Relaxed point defects in ZnGaSnSb3 (Imm2)

Each is one defect in a periodic cell, named by the atoms that it adds and removes. Nearby atoms may have rearranged, and its site needn't be the most stable one. Unless it was free, the lattice is the bulk crystal's, which may come from another functional.

Al in place of one Sn atom (AlGa25Sb75Sn24Zn25, charge -1), relaxed in r2SCAN+rVV10:
150
Lattice="11.0236 11.0757 9.302 -11.0236 11.0757 9.302 11.0236 -11.0757 9.302" pbc="T T T"
Sn 2.205 -2.214 3.156
Sn 2.204 2.208 3.154
Sb 4.409 -2.211 4.931
Sb 0 2.215 4.929
Sb 4.409 2.217 4.927
Ga 0.001 0.003 6.459
Ga 4.403 0.005 6.455
Ga -4.4 4.434 6.453
Ga 0.001 4.432 6.453
Ga 4.402 4.434 6.453
Sb 6.615 -4.435 7.905
Sb 2.204 -0.001 7.918
Sb 6.614 0 7.912
Sb -2.2 4.419 7.917
Sb 2.202 4.418 7.918
Sb 6.614 4.433 7.905
Sb -6.621 8.862 7.898
Sb -2.205 8.859 7.903
Sb 2.208 8.86 7.902
Sb 6.625 8.862 7.897
Zn 6.605 -2.221 9.301
Zn 11.022 -2.219 9.301
Zn -2.153 2.212 9.325
Zn 2.147 2.211 9.326
Zn 6.605 2.221 9.301
Zn 11.021 2.217 9.303
Zn -2.204 6.646 9.292
Zn 2.2 6.647 9.291
Zn -6.61 6.652 9.293
Zn 6.607 6.653 9.292
Sb 8.814 -6.652 10.724
Sb 4.393 -2.213 10.719
Sb 8.815 -2.22 10.727
Sb 4.392 2.207 10.718
Sb 8.814 2.213 10.729
Sb -4.408 6.64 10.728
Sb -0.001 6.619 10.729
Sb 4.405 6.641 10.727
Sb 8.814 6.646 10.724
Sb -8.817 11.071 10.719
Sb -4.404 11.07 10.726
Sb -0.001 11.07 10.731
Sb 4.401 11.072 10.725
Sb 8.813 11.072 10.719
Sb -0.002 2.089 10.82
Sn 0 4.375 12.436
Sn 8.815 -4.436 12.457
Sn 13.23 -4.437 12.458
Sn 4.365 -0.002 12.467
Sn 8.808 -0.004 12.46
Sn 13.238 -0.004 12.46
Sn 4.4 4.419 12.457
Sn 8.817 4.431 12.458
Sn 13.231 4.431 12.459
Sn 0 8.843 12.454
Sn -4.408 8.855 12.46
Sn 4.407 8.857 12.459
Sn 8.818 8.861 12.458
Sn -4.407 13.287 12.458
Sn -0.001 13.301 12.452
Sn 4.406 13.288 12.458
Sn 8.818 13.284 12.457
Sb 2.096 0.001 14.144
Sb 6.61 -4.428 14.228
Sb 11.023 -4.432 14.227
Sb 15.436 -4.428 14.228
Sb 6.593 0.003 14.221
Sb 11.024 0.002 14.225
Sb 15.455 0.002 14.221
Sb -2.194 4.411 14.23
Sb 2.195 4.412 14.23
Sb 6.611 4.433 14.228
Sb 11.024 4.438 14.228
Sb 15.437 4.432 14.229
Sb -2.202 8.855 14.232
Sb 2.203 8.856 14.232
Sb 6.614 8.864 14.231
Sb 11.023 8.865 14.231
Sb -2.202 13.298 14.231
Sb 2.202 13.3 14.231
Sb 6.614 13.292 14.229
Ga 2.207 -2.159 15.72
Ga 6.611 -2.207 15.748
Ga 11.025 -2.214 15.748
Ga 15.439 -2.208 15.748
Ga 2.207 2.164 15.72
Ga 6.611 2.215 15.749
Ga 11.025 2.221 15.748
Ga 15.439 2.214 15.749
Ga -2.204 6.629 15.744
Ga 2.207 6.63 15.745
Ga -2.206 11.079 15.749
Ga 2.209 11.08 15.749
Ga -2.204 15.525 15.745
Ga 2.206 15.526 15.745
Ga 6.624 6.648 15.755
Ga 15.426 6.648 15.756
Ga 11.025 6.651 15.758
Ga 6.623 11.08 15.757
Sb 0.002 2.211 17.197
Sb 4.402 2.212 17.2
Sb 8.819 2.214 17.205
Sb 13.231 2.214 17.205
Sb 17.65 2.211 17.199
Sb 0.002 6.641 17.21
Sb 4.412 6.641 17.208
Sb 8.824 6.656 17.22
Sb 13.227 6.656 17.221
Sb 0.002 11.075 17.212
Sb 4.412 11.075 17.214
Sb 8.821 11.076 17.22
Sb 0.001 15.507 17.212
Sb 4.412 15.507 17.208
Sb 0.002 19.936 17.197
Zn 4.418 -0.001 18.592
Zn 8.822 0 18.591
Zn 13.221 0 18.591
Zn 17.626 -0.001 18.592
Zn -0.003 4.42 18.596
Zn 4.413 4.422 18.595
Zn 8.819 4.429 18.594
Zn 13.225 4.429 18.594
Zn 17.63 4.421 18.594
Zn 4.415 8.855 18.604
Zn 8.871 8.864 18.628
Zn 13.172 8.864 18.628
Zn 4.413 13.295 18.605
Zn -0.001 17.729 18.597
Sb 2.205 4.424 20.026
Sb 6.615 4.428 20.03
Sb 15.429 4.428 20.03
Sb 11.022 4.451 20.03
Sb 2.205 8.855 20.029
Sb 6.628 8.862 20.022
Sb 2.204 13.289 20.031
Sb 6.627 13.28 20.021
Sb 2.206 17.721 20.027
Sb 11.022 8.982 20.122
Sn 11.023 6.696 21.739
Sn 6.623 6.649 21.76
Sn 15.423 6.65 21.76
Sn 6.658 11.072 21.77
Al 11.023 11.073 21.771
Sn 6.624 15.493 21.76
Sb 8.928 11.076 23.447
Sb 8.829 6.666 23.533
Sb 13.218 6.667 23.533
Ga 8.821 8.915 25.022
Ga 8.821 13.238 25.022
Zn 11.022 11.074 27.894
